Relaxed structures: ZrNCl on SnS

In the stack, the two sheets are strained by up to about 3% to share a cell.

The stack (Cl24N24S16Sn16Zr24), relaxed in r2SCAN+rVV10:
104
Lattice="9.5481 0 0 -2.849 14.2994 0 0 0 26.609" pbc="T T F"
Sn 2.999 0.816 6.995
Sn 8.606 2.605 6.998
Sn 4.673 4.393 6.998
Sn 0.735 6.182 7.004
Sn 6.348 7.97 7.001
Sn 2.409 9.758 7.001
Sn -1.524 11.543 6.998
Sn 4.087 13.33 7
S 9.356 0.077 7.422
S 5.421 1.865 7.418
S 1.485 3.648 7.396
S 7.098 5.435 7.39
S 3.155 7.226 7.408
S -0.779 9.014 7.423
S 4.835 10.798 7.42
S 0.902 12.585 7.416
S 2.623 0.959 9.534
S 8.228 2.755 9.542
S 4.291 4.544 9.548
S 5.965 8.114 9.547
S 2.027 9.908 9.548
S -1.903 11.696 9.545
S 3.712 13.477 9.543
S 0.354 6.33 9.553
Sn 1.862 3.493 9.932
Sn 7.461 5.291 9.928
Sn 5.802 1.707 9.957
Sn 3.528 7.082 9.95
Sn -0.401 8.867 9.966
Sn 5.221 10.653 9.961
Sn 1.277 12.446 9.959
Sn -2.655 14.229 9.966
Cl 2.357 0.567 13.378
Cl 8.482 1.765 13.379
Cl 5.056 2.964 13.395
Cl 1.644 4.152 13.413
Cl 7.785 5.333 13.415
Cl 4.364 6.517 13.396
Cl 0.936 7.712 13.383
Cl 7.055 8.909 13.381
Cl 3.63 10.095 13.389
Cl 0.214 11.282 13.389
Cl 6.349 12.48 13.383
Cl 2.93 13.676 13.38
Zr 4.394 0.966 15.185
Zr 0.975 2.154 15.19
Zr 7.102 3.346 15.192
Zr 3.683 4.541 15.194
Zr 0.265 5.73 15.197
Zr 6.391 6.923 15.192
Zr 2.97 8.118 15.188
Zr -0.45 9.305 15.187
Zr 5.677 10.496 15.186
Zr 2.257 11.69 15.186
Zr -1.162 12.879 15.186
Zr 4.966 14.072 15.184
N 0.316 0.167 15.634
N 6.444 1.358 15.635
N 3.024 2.55 15.638
N -0.395 3.739 15.642
N 5.734 4.935 15.642
N 2.316 6.132 15.64
N -1.106 7.321 15.639
N 5.02 8.51 15.638
N 1.599 9.702 15.637
N -1.822 10.892 15.636
N 4.308 12.085 15.635
N 0.888 13.277 15.633
N 4.388 0.965 17.347
N 0.968 2.155 17.349
N 7.095 3.346 17.35
N 3.676 4.54 17.35
N 6.384 6.924 17.35
N 2.964 8.118 17.349
N -0.457 9.309 17.348
N 5.671 10.498 17.347
N 2.252 11.691 17.347
N -1.168 12.882 17.347
N 4.959 14.072 17.346
N 0.257 5.732 17.35
Zr 0.309 0.169 17.796
Zr 6.438 1.358 17.798
Zr 3.017 2.554 17.798
Zr -0.403 3.743 17.799
Zr 5.727 4.935 17.8
Zr 2.307 6.132 17.799
Zr -1.115 7.322 17.798
Zr 5.013 8.511 17.799
Zr 1.592 9.705 17.797
Zr -1.828 10.895 17.796
Zr 4.301 12.085 17.797
Zr 0.881 13.28 17.796
Cl 2.347 0.567 19.593
Cl 8.477 1.758 19.593
Cl 5.057 2.95 19.594
Cl 1.635 4.142 19.593
Cl 7.765 5.333 19.593
Cl 4.345 6.526 19.594
Cl 0.922 7.717 19.593
Cl 7.053 8.909 19.593
Cl 3.632 10.101 19.594
Cl 0.21 11.293 19.593
Cl 6.34 12.483 19.593
Cl 2.92 13.675 19.594
